Relaxed structures from a DFT study of cleavage through a sheet of Ir on Al sites in the (111) plane of Al (Fm-3m); 3.63 Ir per nm² or 1 per 4 primitive cells of the plane, neutral cell, cut between atomic planes 2.30 Å apart

They can include metastable forms, forms that only their symmetry keeps from distorting, and reference structures, such as a clean host or a free molecule. Many lattices were held, and may come from another functional. Learned potentials proposed many of the starting structures, and made any amorphous part.

A slab (27 Al and 1 Ir atoms), relaxed in r2SCAN with the first 4 atoms held:
28
Lattice="5.6401 0 0 2.82 4.8844 0 0 0 26.3" pbc="T T F"
Al 1.408 0.813 13.158
Al 4.229 0.813 13.158
Al 2.818 3.255 13.158
Al 5.639 3.255 13.158
Al 1.408 0.813 6.208
Al 4.229 0.814 6.213
Al 2.82 3.254 6.213
Al 5.637 3.254 6.213
Al 2.819 1.627 8.531
Al 5.638 1.627 8.531
Al 4.229 4.069 8.531
Al 7.049 4.069 8.532
Al 0.001 0 10.843
Al 2.816 0 10.843
Al 1.408 2.438 10.843
Al 4.229 2.441 10.832
Al 7.049 4.069 15.442
Al 2.808 1.62 15.469
Al 5.649 1.62 15.469
Al 4.229 4.081 15.469
Al 4.229 2.441 17.673
Al 7.049 2.446 17.776
Al 5.643 4.881 17.776
Al 8.454 4.881 17.776
Ir 1.408 0.813 19.722
Al 4.229 0.834 20.039
Al 2.837 3.244 20.039
Al 5.62 3.244 20.039

A periodic cell of the crystal with a sheet of the guest (Al27Ir), relaxed in r2SCAN with its height free:
{"group": "R-3m", "cell": {"a": 5.64, "c": 47.791}, "sites": [["Al", "6c", 0, 0, 0.1425], ["Al", "6c", 0, 0, 0.2857], ["Al", "6c", 0, 0, 0.4281], ["Al", "9e", 0, 0.5, 0], ["Al", "18h", 0.0008, 0.5004, 0.8573], ["Al", "18h", 0.0018, 0.5009, 0.5725], ["Al", "18h", 0.002, 0.501, 0.7124], ["Ir", "3a", 0, 0, 0]]}
